Relaxed surfaces of Zn3TeSe2 (Cc)

Miller indices refer to the conventional cell with roughly a = 7.2 Å, b = 12.5 Å, c = 7.2 Å, beta = 109.4°. A slab's termination, or an adsorbate's site, needn't be the most stable one. Unless it was free, the lattice is the bulk crystal's, which may come from another functional.

A (010) slab (8 Se, 4 Te and 12 Zn atoms), relaxed in r2SCAN+rVV10:
24
Lattice="7.0856 0 0 -2.3582 6.6842 0 0 0 24.5144" pbc="T T F"
Te -0.027 2.646 6.896
Se 2.369 5.941 7.01
Zn 6.794 0.219 7.676
Zn 2.171 3.68 7.733
Zn 3.575 0.085 8.981
Zn -1.114 3.408 9.153
Se -1.085 5.895 9.179
Se 3.636 2.547 9.261
Zn 0.149 0.122 11.165
Se 0.078 2.57 11.183
Te 2.428 5.908 11.171
Zn 2.443 3.286 11.303
Zn -1.099 3.286 13.212
Zn 3.692 0.122 13.35
Se 3.621 2.57 13.331
Te -1.115 5.908 13.343
Se 0.093 2.547 15.254
Se 2.458 5.895 15.336
Zn 2.429 3.408 15.362
Zn 0.032 0.085 15.534
Zn 3.251 0.219 16.839
Zn 5.714 3.68 16.782
Se -1.174 5.941 17.505
Te 3.516 2.646 17.619

A (101) slab (20 Se, 10 Te and 30 Zn atoms), relaxed in r2SCAN+rVV10 with the first 12 atoms held:
60
Lattice="11.5699 0 0 0 12.2782 0 0 0 22.6379" pbc="T T F"
Zn 0 7.151 11.223
Zn 5.785 11.266 11.223
Te 1.39 1.048 11.316
Se 7.177 1.016 11.318
Zn 5.669 2.958 11.318
Zn 11.454 3.181 11.318
Se 1.392 5.123 11.318
Te 7.175 5.091 11.316
Se 1.403 9.159 11.316
Se 7.188 9.259 11.316
Zn 5.748 7.286 11.414
Zn 11.533 11.132 11.414
Te 7.259 1.049 6.956
Te 1.474 5.09 6.956
Se 1.532 1.025 7.084
Se 7.317 5.114 7.084
Se 1.515 9.248 7.125
Se 7.3 9.17 7.125
Zn 6.226 7.133 7.684
Zn 0.33 7.265 7.727
Zn 6.115 11.153 7.727
Zn 0.441 11.284 7.684
Zn 0.296 2.953 7.756
Zn 6.081 3.186 7.756
Zn 2.883 1.012 9.109
Zn 8.668 5.127 9.109
Zn 8.536 1.133 9.247
Zn 2.751 5.006 9.247
Zn 8.534 9.104 9.22
Zn 2.749 9.313 9.22
Se 4.255 3.043 9.304
Se 10.04 3.096 9.304
Te 4.24 7.17 9.291
Se 10.062 7.159 9.266
Te 10.025 11.248 9.291
Se 4.277 11.258 9.266
Se 4.251 3.088 13.326
Se 10.036 3.051 13.326
Zn 8.622 1.022 13.369
Zn 2.837 5.117 13.369
Se 4.241 7.162 13.355
Te 10.061 7.164 13.358
Zn 2.749 9.127 13.414
Zn 8.534 9.29 13.414
Te 4.276 11.253 13.358
Se 10.026 11.256 13.355
Zn 2.787 1.121 13.554
Zn 8.572 5.018 13.554
Zn 0.284 2.992 14.883
Zn 6.069 3.147 14.883
Zn 6.118 7.157 14.852
Zn 0.333 11.26 14.852
Zn 0.437 7.245 15.01
Zn 6.222 11.173 15.01
Se 1.403 0.999 15.547
Se 7.188 5.14 15.547
Se 7.302 9.125 15.506
Se 1.517 9.292 15.506
Te 7.377 1.078 15.684
Te 1.592 5.061 15.684

A (33-1) slab (20 Se, 10 Te and 30 Zn atoms), relaxed in r2SCAN+rVV10 with the first 12 atoms held:
60
Lattice="7.0886 0 0 -0.0079 20.0457 0 0 0 22.6348" pbc="T T F"
Zn 6.768 3.338 11.222
Zn 2.027 6.555 11.224
Se 4.472 2.468 11.318
Se 6.791 5.804 11.305
Te 2.091 9.152 11.309
Zn 4.602 9.896 11.347
Te 4.495 12.493 11.333
Zn 6.958 13.361 11.334
Se 2.114 19.172 11.325
Zn 4.419 0.008 11.401
Se 6.873 15.827 11.355
Zn 2.07 16.713 11.412
Te 4.328 2.572 6.944
Te 6.799 5.93 6.984
Se 2.115 9.251 7.139
Se 4.452 12.474 7.097
Se 6.719 15.822 7.11
Se 1.895 19.26 7.096
Zn 4.024 0.127 7.626
Zn 6.604 3.479 7.71
Zn 1.652 16.96 7.661
Zn 1.914 6.965 7.78
Zn 4.182 10.219 7.819
Zn 6.486 13.539 7.769
Zn 0.911 10.013 9.113
Zn 3.266 13.201 9.087
Zn 1.045 0.005 9.241
Zn 5.675 6.64 9.248
Zn 5.791 16.541 9.238
Se 0.981 2.48 9.316
Zn 3.312 3.312 9.253
Se 3.344 5.792 9.306
Se 5.706 9.115 9.303
Se 0.925 12.471 9.278
Te 3.277 15.803 9.265
Te 5.671 19.155 9.292
Te 0.952 2.448 13.336
Se 3.295 15.803 13.345
Se 5.665 19.116 13.309
Te 3.326 5.81 13.378
Zn 5.79 6.679 13.423
Se 5.717 9.142 13.391
Se 0.943 12.492 13.367
Zn 5.633 16.631 13.384
Zn 0.927 19.875 13.397
Zn 3.454 3.205 13.46
Zn 0.925 10.03 13.517
Zn 3.258 13.331 13.526
Zn 4.096 10.179 14.838
Zn 4.306 0.221 14.903
Zn 6.423 13.438 14.871
Zn 1.85 16.822 14.949
Zn 6.493 3.66 14.975
Zn 1.707 6.979 14.983
Se 4.484 2.51 15.544
Se 4.353 12.458 15.512
Se 6.723 5.959 15.554
Se 2.011 9.272 15.558
Te 6.673 15.859 15.668
Te 2.071 19.254 15.686

A (22-1) slab (16 Se, 8 Te and 24 Zn atoms), relaxed in r2SCAN+rVV10 with the first 20 atoms held:
48
Lattice="7.0886 0 0 -1.1865 13.5209 0 0 0 25.9399" pbc="T T F"
Zn 3.256 4.007 10.68
Se 0.971 3.123 10.758
Zn 1.056 0.682 11.11
Te 4.495 13.345 11.241
Zn 4.602 10.78 11.648
Te 2.091 10.039 11.722
Zn 2.027 7.459 12.031
Se -0.298 6.729 12.225
Zn -0.32 4.279 12.516
Se 4.472 3.433 12.743
Zn 4.419 1.014 13.197
Se 2.122 0.131 13.255
Zn 0.891 11.234 13.714
Se 5.695 10.35 13.792
Zn 5.779 7.909 14.144
Te 3.317 7.051 14.274
Zn 3.423 4.486 14.681
Te 0.912 3.745 14.756
Zn 0.848 1.165 15.065
Se 5.612 0.435 15.259
Se 4.269 12.638 7.017
Se 2.018 9.467 7.541
Te -0.32 6.21 7.919
Zn -0.816 12.963 7.987
Zn 4.054 10.485 8.127
Te 4.295 2.963 8.441
Zn 1.884 7.304 8.561
Zn 4.579 0.476 8.938
Zn 6.59 3.92 9.043
Se 1.043 13.016 9.274
Zn 0.937 10.499 9.465
Se 5.68 9.721 9.702
Zn 5.69 7.238 10.092
Se 3.34 6.439 10.232
Se 2.128 10.615 15.719
Zn 4.443 11.487 15.702
Se -0.224 7.313 16.23
Zn 2.064 8.195 16.34
Zn 4.14 1.739 16.689
Se 4.529 4.096 16.821
Zn -0.177 4.868 16.937
Zn 0.664 11.873 17.129
Te 1.915 0.86 17.496
Zn 5.282 8.495 17.58
Te 5.513 11.012 18.024
Zn 2.802 5.33 18.141
Se 3.216 7.687 18.383
Se 0.867 4.398 18.946
